Relaxed point defects in Mg3CdSe4 (Pmn21)

Each is one defect in a periodic cell, named by the atoms that it adds and removes. Nearby atoms may have rearranged, and its site needn't be the most stable one. Unless it was free, the lattice is the bulk crystal's, which may come from another functional.

One Cd vacancy (Cd11Mg36Se48, charge -2), relaxed in r2SCAN+rVV10:
95
Lattice="8.4649 7.3269 -6.8643 -8.4649 7.3269 -6.8643 0 14.6537 6.8643" pbc="T T T"
Se -0.006 13.429 -11.037
Mg -2.14 12.213 -10.274
Mg 2.128 12.214 -10.273
Mg -0.007 15.898 -10.303
Se -0.005 8.626 -7.735
Se -2.183 12.191 -7.711
Se 2.171 12.191 -7.711
Se -0.006 15.936 -7.72
Se -2.182 19.498 -7.729
Se 2.171 19.497 -7.733
Se -0.005 23.282 -7.737
Se -4.247 8.532 -7.606
Se 4.236 8.531 -7.606
Se -4.247 15.853 -7.601
Se 4.235 15.852 -7.602
Mg -2.132 9.777 -6.853
Mg 2.121 9.777 -6.852
Mg -6.357 9.882 -6.882
Mg 6.345 9.882 -6.879
Mg -4.345 13.37 -6.883
Mg 4.333 13.37 -6.881
Mg -2.139 17.088 -6.865
Mg 2.128 17.088 -6.867
Cd -0.004 20.761 -6.9
Cd -0.006 13.422 -6.841
Cd -0.005 28.113 -6.838
Se -4.221 6.024 -4.286
Se 4.209 6.024 -4.286
Se -6.389 9.781 -4.289
Se -2.057 9.776 -4.292
Se 2.044 9.776 -4.291
Se 6.375 9.782 -4.287
Se -4.234 13.336 -4.288
Se 4.22 13.337 -4.286
Se -6.416 17.127 -4.294
Se -2.075 17.113 -4.286
Se 2.061 17.115 -4.288
Se 6.401 17.127 -4.295
Se -4.242 20.7 -4.283
Se 4.23 20.701 -4.284
Se -2.08 24.45 -4.289
Se 2.068 24.451 -4.289
Se -0.007 6.112 -4.189
Se -0.007 13.426 -4.169
Se -0.006 20.772 -4.211
Mg -6.448 12.245 -3.478
Mg 6.433 12.246 -3.473
Cd -4.233 8.538 -3.393
Cd 4.219 8.538 -3.392
Mg -2.132 12.181 -3.417
Mg 2.118 12.181 -3.415
Cd -4.267 15.838 -3.444
Cd 4.251 15.84 -3.443
Mg -0.006 15.874 -3.424
Mg -6.361 19.519 -3.428
Mg -2.12 19.531 -3.437
Mg 2.108 19.532 -3.437
Mg 6.348 19.52 -3.429
Cd -4.262 23.212 -3.393
Mg -0.005 23.213 -3.428
Cd 4.25 23.213 -3.393
Mg -2.107 4.892 -3.297
Mg 2.094 4.892 -3.299
Mg -0.006 8.54 -3.301
Se -0.005 15.932 -0.853
Se -6.303 19.51 -0.855
Se -2.165 19.511 -0.873
Se 2.155 19.512 -0.873
Se 6.293 19.51 -0.856
Se -0.006 1.294 -0.846
Se -2.059 4.916 -0.806
Se 2.046 4.915 -0.807
Se -0.006 8.482 -0.809
Se -2.181 12.168 -0.847
Se 2.17 12.168 -0.846
Se -4.234 15.862 -0.761
Se 4.223 15.862 -0.76
Mg -2.032 9.703 -0.03
Mg 2.02 9.703 -0.029
Mg -4.241 13.41 0.004
Cd -0.006 13.404 0.007
Mg 4.23 13.41 0.006
Mg -6.356 17.093 0.002
Mg -2.122 17.103 0.011
Mg 2.111 17.104 0.012
Mg 6.346 17.093 0.002
Mg -4.231 20.748 0.021
Mg 4.222 20.748 0.021
Cd -0.005 20.78 0.052
Se -0.008 6.102 2.546
Se -2.063 17.141 2.571
Se 2.051 17.141 2.571
Se -0.006 13.452 2.679
Mg -0.007 8.443 3.379
Mg -0.006 15.9 3.461
